Relaxed structures: P63/mmc LaSeF(0001) on P63mc CdSe(10-10)

2 cells of LaSeF(0001) on 1 of CdSe(10-10), with [2-1-10] along [1-210]; the film is strained by +2.9% and −3.2% in the plane and +0.3% along its normal. The learned potential PET-MAD placed the film on the substrate, for up to three pairs of terminations. DFT then relaxed up to 6 Å on each side of the interface, with the rest of the substrate held and the rest of the film rigid, and the same atoms of each slab alone.

The interface (12 Cd, 10 F, 10 La and 22 Se atoms), relaxed in r2SCAN+rVV10:
54
Lattice="4.3285 0 0 0 7.0487 0 0 0 56" pbc="T T F"
Se 2.163 4.154 7.043
Cd 2.167 6.536 7.88
Cd 0 3.524 8.392
Se 0.001 0.805 8.511
Se 4.328 4.354 10.945
Cd 0.001 7.003 11.031
Se 2.164 0.87 12.223
Cd 2.164 3.523 12.223
Se 2.164 4.394 14.722
Cd 2.164 7.047 14.722
Se 0 0.87 15.972
Cd 0 3.523 15.972
Se 0 4.394 18.471
Cd 0 7.047 18.471
Se 2.164 0.87 19.72
Cd 2.164 3.523 19.72
Se 2.164 4.394 22.219
Cd 2.164 7.047 22.219
Cd 0.001 3.363 23.27
Se 4.306 0.768 23.629
Se 0.074 4.445 25.656
Cd 4.142 0.022 26.297
Cd 2.198 3.476 26.873
Se 1.951 0.938 27.711
Se 3.586 4.694 28.879
F 3.687 0.168 30.454
La 1.472 5.896 30.548
F 1.423 3.442 30.646
La 3.589 2.459 30.77
Se 1.459 1.164 32.711
Se 3.609 4.773 32.728
F 3.615 2.374 34.78
La 1.451 3.522 34.778
F 1.451 5.899 34.78
La 3.615 7.046 34.778
Se 1.451 1.209 36.833
Se 3.615 4.734 36.833
F 3.617 0.045 38.887
La 3.618 2.421 38.888
F 1.453 3.569 38.887
La 1.453 5.946 38.888
Se 1.452 1.209 40.942
Se 3.617 4.733 40.942
F 3.615 2.374 42.998
La 1.451 3.522 42.996
F 1.451 5.899 42.998
La 3.615 7.046 42.996
Se 1.446 1.306 45.043
Se 3.612 4.647 45.07
La 1.451 6.034 46.879
F 3.616 6.953 47.054
La 3.614 2.29 47.404
F 1.456 3.845 47.653
Se 1.449 1.047 48.957

The strained slab of P63/mmc LaSeF(0001) alone (10 F, 10 La and 10 Se atoms), relaxed in r2SCAN+rVV10:
30
Lattice="4.3285 0 0 0 7.0487 0 0 0 33.6" pbc="T T F"
Se 3.609 4.58 6.725
F 3.61 0.298 8.054
La 1.446 5.789 8.334
F 1.445 3.407 8.609
La 3.61 2.49 8.784
Se 1.446 1.112 10.609
Se 3.61 4.819 10.634
F 3.611 2.369 12.692
La 1.446 3.517 12.69
F 1.446 5.893 12.692
La 3.611 7.041 12.69
Se 1.447 1.204 14.746
Se 3.611 4.728 14.746
F 3.613 0.039 16.799
La 3.613 2.416 16.801
F 1.449 3.564 16.799
La 1.449 5.94 16.801
Se 1.448 1.204 18.855
Se 3.612 4.728 18.855
F 3.611 2.369 20.911
La 1.446 3.517 20.909
F 1.446 5.893 20.911
La 3.611 7.041 20.909
Se 1.442 1.301 22.956
Se 3.607 4.642 22.983
La 1.447 6.029 24.792
F 3.611 6.948 24.967
La 3.61 2.285 25.317
F 1.452 3.84 25.565
Se 1.444 1.042 26.87

The interface (12 Cd, 10 F, 10 La and 22 Se atoms), relaxed in r2SCAN+rVV10:
54
Lattice="4.3285 0 0 0 7.0487 0 0 0 57.6" pbc="T T F"
Se 2.163 4.154 7.192
Cd 2.167 6.536 8.029
Cd 0 3.524 8.54
Se 0.001 0.805 8.659
Se 4.328 4.354 11.094
Cd 0.001 7.003 11.179
Se 2.164 0.87 12.371
Cd 2.164 3.523 12.371
Se 2.164 4.394 14.87
Cd 2.164 7.047 14.87
Se 0 0.87 16.12
Cd 0 3.523 16.12
Se 0 4.394 18.619
Cd 0 7.047 18.619
Se 2.164 0.87 19.869
Cd 2.164 3.523 19.869
Se 2.164 4.394 22.368
Cd 2.164 7.047 22.368
Se 0 0.859 23.6
Cd 0 3.515 23.602
Se 0.021 4.287 26.138
Cd 0.007 7.015 26.078
Cd 2.186 3.074 27.076
Se 2.171 0.555 27.5
F 2.199 4.603 28.747
La 0.037 5.424 29.635
Se 0.041 3.159 31.248
Se 2.204 6.687 31.257
La 0.041 0.861 33.337
F 2.205 1.977 33.312
La 2.205 4.349 33.301
F 0.041 5.545 33.306
Se 0.041 3.161 35.379
Se 2.206 6.686 35.379
F 0.04 0.802 37.435
La 2.204 1.95 37.433
F 2.204 4.326 37.435
La 0.04 5.474 37.433
Se 0.04 3.161 39.489
Se 2.204 6.686 39.489
La 0.042 0.849 41.544
F 2.206 1.997 41.542
La 2.207 4.373 41.544
F 0.042 5.521 41.542
Se 0.041 3.161 43.598
Se 2.206 6.686 43.598
F 2.209 4.302 45.638
F 0.044 0.819 45.668
La 2.209 1.935 45.656
La 0.046 5.48 45.667
Se 0.042 3.178 47.741
Se 2.201 6.698 47.688
La 2.207 4.526 49.357
F 0.047 4.827 50.415

The strained slab of P63/mmc LaSeF(0001) alone (10 F, 10 La and 10 Se atoms), relaxed in r2SCAN+rVV10:
30
Lattice="4.3285 0 0 0 7.0487 0 0 0 35.84" pbc="T T F"
F 2.22 5 6.951
La 0.054 5.28 8.047
Se 0.054 3.083 9.704
Se 2.219 6.617 9.666
F 2.218 1.919 11.748
F 0.054 5.483 11.742
La 0.054 0.795 11.771
La 2.218 4.292 11.752
Se 0.053 3.103 13.811
Se 2.218 6.627 13.811
F 0.052 0.744 15.868
La 2.216 1.891 15.865
F 2.216 4.268 15.868
La 0.052 5.416 15.865
Se 0.052 3.103 17.921
Se 2.216 6.627 17.921
La 0.054 0.791 19.976
F 2.218 1.938 19.975
La 2.219 4.315 19.976
F 0.054 5.463 19.975
Se 0.053 3.103 22.03
Se 2.218 6.627 22.03
F 0.056 0.761 24.1
La 2.221 1.877 24.088
F 2.221 4.243 24.07
La 0.058 5.422 24.099
Se 2.213 6.639 26.12
Se 0.054 3.119 26.174
La 2.219 4.468 27.789
F 0.059 4.769 28.847
